Relaxed structures: In0.5625Al0.0625Ga0.375As/In0.4375Al0.4375Ga0.125As on InP(001)

Each layer is strained to the substrate's lattice, and an alloy is one quasirandom cell.

A superlattice of the two layers (Al13As48Ga9In26), relaxed in r2SCAN:
96
Lattice="8.3226 0 0 0 8.3226 0 0 0 35.1116" pbc="T T T"
In 8.313 4.17 0.705
Al 4.163 4.161 0.752
In 4.166 8.319 0.779
In 8.313 8.319 0.766
As 2.165 4.162 2.148
As 6.154 4.098 2.2
As 2.073 8.311 2.322
As 6.245 0.077 2.37
Ga 6.23 2.147 3.714
In 2.088 2.138 3.781
In 2.091 6.173 3.798
In 6.229 6.189 3.787
As 4.282 2.181 5.216
As 8.2 2.188 5.2
As 8.318 6.135 5.344
As 4.164 6.141 5.364
In 4.202 0.043 6.728
In 8.277 0.041 6.73
Ga 4.202 4.116 6.727
Ga 8.279 4.118 6.721
As 2.079 4.051 8.033
As 2.087 0.104 8.23
As 6.241 4.153 8.151
As 6.23 8.316 8.346
Ga 2.092 2.136 9.569
Ga 6.231 2.127 9.587
In 2.098 6.183 9.592
Ga 6.231 6.183 9.603
As 0 2.117 10.893
As 4.161 2.196 10.956
As 8.215 6.22 11.017
As 4.276 6.131 11.082
In 4.202 0.046 12.471
In 8.271 0.052 12.489
Al 4.201 4.118 12.486
In 8.275 4.122 12.551
As 2.204 4.154 13.885
As 2.081 0.001 13.972
As 6.109 4.032 14.036
As 6.229 0.13 14.121
In 2.121 2.105 15.495
In 2.129 6.212 15.481
In 6.193 6.22 15.49
Ga 6.189 2.108 15.576
As 8.25 2.186 16.936
As 0.003 6.137 16.974
As 4.22 2.068 17.083
As 4.158 6.259 17.123
In 0.005 0.003 18.406
Al 0 4.16 18.388
Al 4.16 4.163 18.411
Al 4.159 0 18.469
As 6.248 4.163 19.707
As 2.075 4.23 19.752
As 6.158 0.005 19.868
As 2.165 8.247 19.913
In 2.094 2.134 21.339
Al 2.092 6.183 21.271
In 6.232 6.187 21.349
In 6.232 2.142 21.353
As 0.127 6.143 22.757
As 4.032 6.123 22.777
As 0.006 2.178 22.898
As 4.159 2.181 22.92
Ga 0.047 4.201 24.279
Al 4.131 4.194 24.281
In 0.044 8.283 24.285
In 4.121 8.275 24.288
As 6.239 4.281 25.587
As 2.099 4.173 25.704
As 6.245 8.219 25.79
As 2.08 0.006 25.907
In 6.227 2.144 27.14
Al 2.092 6.198 27.142
Al 6.233 6.191 27.132
Ga 2.091 2.142 27.154
As 0.003 6.122 28.45
As 4.16 6.213 28.511
As 4.051 2.1 28.637
As 0.106 2.188 28.578
Al 4.125 4.197 29.946
Al 4.123 8.279 29.906
Al 0.043 4.2 29.961
In 0.046 8.276 29.954
As 6.239 4.165 31.211
As 6.121 8.318 31.297
As 2.092 4.292 31.36
As 2.215 8.196 31.444
In 2.127 2.106 32.825
In 6.197 2.108 32.816
In 6.201 6.215 32.832
Al 2.128 6.217 32.902
As 8.318 2.062 34.304
As 0.077 6.262 34.256
As 4.166 2.181 34.446
As 4.092 6.138 34.402
